Relaxed structures: P-3m1 ZrS2(0001) on P63/mmc MoSe2(0001)

7 cells of ZrS2(0001) on 9 of MoSe2(0001), with [41-50] along [11-20]; the film is strained by +2.1% and +2.1% in the plane and −1.0% along its normal. The learned potential PET-MAD placed the film on the substrate, for up to three pairs of terminations. DFT then relaxed up to 6 Å on each side of the interface, with the rest of the substrate held and the rest of the film rigid, and the same atoms of each slab alone.

The interface (36 Mo, 56 S, 72 Se and 28 Zr atoms), relaxed in r2SCAN+rVV10:
192
Lattice="9.9299 0 0 -4.9649 8.5995 0 0 0 60.48" pbc="T T F"
Se 1.66 0.955 7.01
Se 4.97 0.955 7.01
Se 8.28 0.955 7.01
Se 0.005 3.822 7.01
Se 3.315 3.822 7.01
Se 6.625 3.822 7.01
Se -1.65 6.688 7.01
Se 1.66 6.688 7.01
Se 4.97 6.688 7.01
Mo 0.003 1.91 8.665
Mo 3.313 1.91 8.665
Mo 6.623 1.91 8.665
Mo -1.652 4.777 8.665
Mo 1.658 4.777 8.665
Mo 4.968 4.777 8.665
Mo -3.307 7.643 8.665
Mo 0.003 7.643 8.665
Mo 3.313 7.643 8.665
Se 1.657 0.954 10.313
Se 4.967 0.954 10.313
Se 8.277 0.954 10.313
Se 0.002 3.82 10.313
Se 3.312 3.82 10.313
Se 6.622 3.82 10.313
Se -1.653 6.687 10.313
Se 1.657 6.687 10.313
Se 4.967 6.687 10.313
Se 0 1.911 13.598
Se 3.31 1.911 13.598
Se 6.62 1.911 13.598
Se -1.655 4.777 13.598
Se 1.655 4.777 13.598
Se 4.965 4.777 13.598
Se -3.31 7.644 13.598
Se 0 7.644 13.598
Se 3.31 7.644 13.598
Mo 1.655 0.956 15.258
Mo 4.965 0.956 15.258
Mo 8.275 0.956 15.258
Mo 0 3.822 15.258
Mo 3.31 3.822 15.258
Mo 6.62 3.822 15.258
Mo -1.655 6.689 15.258
Mo 1.655 6.689 15.258
Mo 4.965 6.689 15.258
Se 0 1.911 16.917
Se 3.31 1.911 16.917
Se 6.62 1.911 16.917
Se -1.655 4.777 16.917
Se 1.655 4.777 16.917
Se 4.965 4.777 16.917
Se -3.31 7.644 16.917
Se 0 7.644 16.917
Se 3.31 7.644 16.917
Se 1.655 0.956 20.161
Se 4.965 0.956 20.161
Se 8.275 0.956 20.161
Se 0 3.822 20.161
Se 3.31 3.822 20.161
Se 6.62 3.822 20.161
Se -1.655 6.689 20.161
Se 1.655 6.689 20.161
Se 4.965 6.689 20.161
Mo 0 1.911 21.821
Mo 3.31 1.911 21.821
Mo 6.62 1.911 21.821
Mo -1.655 4.777 21.821
Mo 1.655 4.777 21.821
Mo 4.965 4.777 21.821
Mo -3.31 7.644 21.821
Mo 0 7.644 21.821
Mo 3.31 7.644 21.821
Se 1.655 0.956 23.48
Se 4.965 0.956 23.48
Se 8.275 0.956 23.48
Se 0 3.822 23.48
Se 3.31 3.822 23.48
Se 6.62 3.822 23.48
Se -1.655 6.689 23.48
Se 1.655 6.689 23.48
Se 4.965 6.689 23.48
Se 0.011 1.901 26.729
Se 3.314 1.912 26.73
Se 6.626 1.906 26.721
Se -1.641 4.772 26.729
Se 1.662 4.772 26.734
Se 4.974 4.778 26.729
Se -3.303 7.639 26.734
Se 0.001 7.637 26.73
Se 3.313 7.633 26.729
Mo 1.666 0.95 28.39
Mo 8.28 0.947 28.38
Mo 4.97 0.954 28.381
Mo 0.011 3.81 28.388
Mo 3.321 3.823 28.389
Mo 6.631 3.817 28.379
Mo -1.65 6.681 28.39
Mo 1.655 6.683 28.389
Mo 4.971 6.686 28.39
Se 0.004 1.895 30.041
Se 3.321 1.916 30.042
Se 6.627 1.906 30.023
Se -1.641 4.763 30.041
Se 4.983 4.776 30.041
Se 0 7.646 30.042
Se 3.306 7.638 30.042
Se 1.662 4.772 30.051
Se -3.303 7.639 30.05
S 3.114 0.642 33.381
S 6.659 1.881 33.403
S 0.273 3.115 33.376
S 3.819 4.333 33.378
S -2.571 5.569 33.383
S 0.989 6.795 33.375
S 4.537 8.03 33.381
Zr 5.24 0.241 34.791
Zr 8.79 1.47 34.79
Zr 2.403 2.699 34.777
Zr 5.95 3.928 34.793
Zr -0.432 5.157 34.779
Zr 3.112 6.382 34.779
Zr -3.271 7.613 34.791
S 0.986 1.064 36.193
S 4.523 2.29 36.191
S -1.848 3.524 36.191
S 1.694 4.746 36.185
S 5.235 5.975 36.193
S -1.141 7.201 36.193
S 2.406 8.425 36.191
S 3.112 0.651 39.169
S 6.658 1.88 39.169
S 0.275 3.108 39.169
S 3.821 4.337 39.169
S -2.562 5.566 39.169
S 0.984 6.794 39.169
S 4.531 8.023 39.169
Zr 5.24 0.243 40.578
Zr 8.786 1.472 40.578
Zr 2.403 2.7 40.578
Zr 5.949 3.929 40.578
Zr -0.434 5.157 40.578
Zr 3.112 6.386 40.578
Zr -3.272 7.614 40.578
S 0.982 1.061 41.985
S 4.529 2.29 41.985
S -1.855 3.518 41.985
S 1.692 4.747 41.985
S 5.238 5.975 41.985
S -1.145 7.204 41.985
S 2.401 8.432 41.985
S 3.112 0.651 44.964
S 6.658 1.88 44.964
S 0.275 3.108 44.964
S 3.821 4.337 44.964
S -2.562 5.566 44.964
S 0.984 6.794 44.964
S 4.531 8.023 44.964
Zr 5.24 0.243 46.373
Zr 8.786 1.472 46.373
Zr 2.403 2.7 46.373
Zr 5.949 3.929 46.373
Zr -0.434 5.157 46.373
Zr 3.112 6.386 46.373
Zr -3.272 7.614 46.373
S 0.982 1.061 47.781
S 4.529 2.29 47.781
S -1.855 3.518 47.781
S 1.692 4.747 47.781
S 5.238 5.975 47.781
S -1.145 7.204 47.781
S 2.401 8.432 47.781
S 3.115 0.649 50.712
S 6.662 1.878 50.712
S 0.278 3.107 50.712
S 3.825 4.335 50.712
S -2.559 5.564 50.712
S 0.988 6.792 50.712
S 4.534 8.021 50.712
Zr 5.249 0.237 52.118
Zr 8.796 1.465 52.118
Zr 2.412 2.694 52.118
Zr 5.959 3.922 52.118
Zr -0.425 5.151 52.118
Zr 3.122 6.379 52.118
Zr -3.262 7.608 52.118
S 0.988 1.064 53.522
S 4.534 2.293 53.522
S -1.849 3.521 53.522
S 1.697 4.75 53.522
S 5.244 5.978 53.522
S -1.14 7.207 53.522
S 2.406 8.435 53.522

The strained slab of P-3m1 ZrS2(0001) alone (56 S and 28 Zr atoms), relaxed in r2SCAN+rVV10:
84
Lattice="9.9299 0 0 -4.9649 8.5995 0 0 0 33.6" pbc="T T F"
S 3.117 0.646 6.755
S 6.664 1.873 6.755
S 0.28 3.102 6.753
S 3.828 4.332 6.759
S -2.557 5.559 6.756
S 0.989 6.787 6.757
S 4.535 8.015 6.755
Zr 5.248 0.232 8.161
Zr 8.793 1.459 8.155
Zr 2.409 2.688 8.16
Zr 5.956 3.917 8.162
Zr -0.428 5.146 8.162
Zr 3.119 6.374 8.166
Zr -3.264 7.602 8.159
S 0.989 1.055 9.562
S 4.536 2.282 9.563
S -1.849 3.51 9.562
S 1.697 4.74 9.563
S 5.247 5.969 9.566
S -1.138 7.199 9.563
S 2.409 8.426 9.563
S 3.114 0.65 12.493
S 6.66 1.878 12.493
S 0.277 3.107 12.493
S 3.823 4.335 12.493
S -2.56 5.564 12.493
S 0.986 6.793 12.493
S 4.533 8.021 12.493
Zr 5.242 0.242 13.902
Zr 8.788 1.47 13.902
Zr 2.405 2.699 13.902
Zr 5.951 3.928 13.902
Zr -0.432 5.156 13.902
Zr 3.114 6.385 13.902
Zr -3.269 7.613 13.902
S 0.985 1.06 15.31
S 4.531 2.288 15.31
S -1.853 3.517 15.31
S 1.694 4.745 15.31
S 5.24 5.974 15.31
S -1.143 7.202 15.31
S 2.403 8.431 15.31
S 3.114 0.65 18.289
S 6.66 1.878 18.289
S 0.277 3.107 18.289
S 3.823 4.335 18.289
S -2.56 5.564 18.289
S 0.986 6.793 18.289
S 4.533 8.021 18.289
Zr 5.242 0.242 19.697
Zr 8.788 1.47 19.697
Zr 2.405 2.699 19.697
Zr 5.951 3.928 19.697
Zr -0.432 5.156 19.697
Zr 3.114 6.385 19.697
Zr -3.269 7.613 19.697
S 0.985 1.06 21.105
S 4.531 2.288 21.105
S -1.853 3.517 21.105
S 1.694 4.745 21.105
S 5.24 5.974 21.105
S -1.143 7.202 21.105
S 2.403 8.431 21.105
S 3.118 0.648 24.036
S 6.664 1.877 24.036
S 0.28 3.105 24.036
S 3.827 4.334 24.036
S -2.557 5.562 24.036
S 0.99 6.791 24.036
S 4.536 8.019 24.036
Zr 5.252 0.235 25.442
Zr 8.798 1.464 25.442
Zr 2.414 2.692 25.442
Zr 5.961 3.921 25.442
Zr -0.423 5.149 25.442
Zr 3.124 6.378 25.442
Zr -3.26 7.606 25.442
S 0.99 1.063 26.846
S 4.536 2.291 26.846
S -1.847 3.52 26.846
S 1.699 4.748 26.846
S 5.246 5.977 26.846
S -1.138 7.205 26.846
S 2.408 8.434 26.846
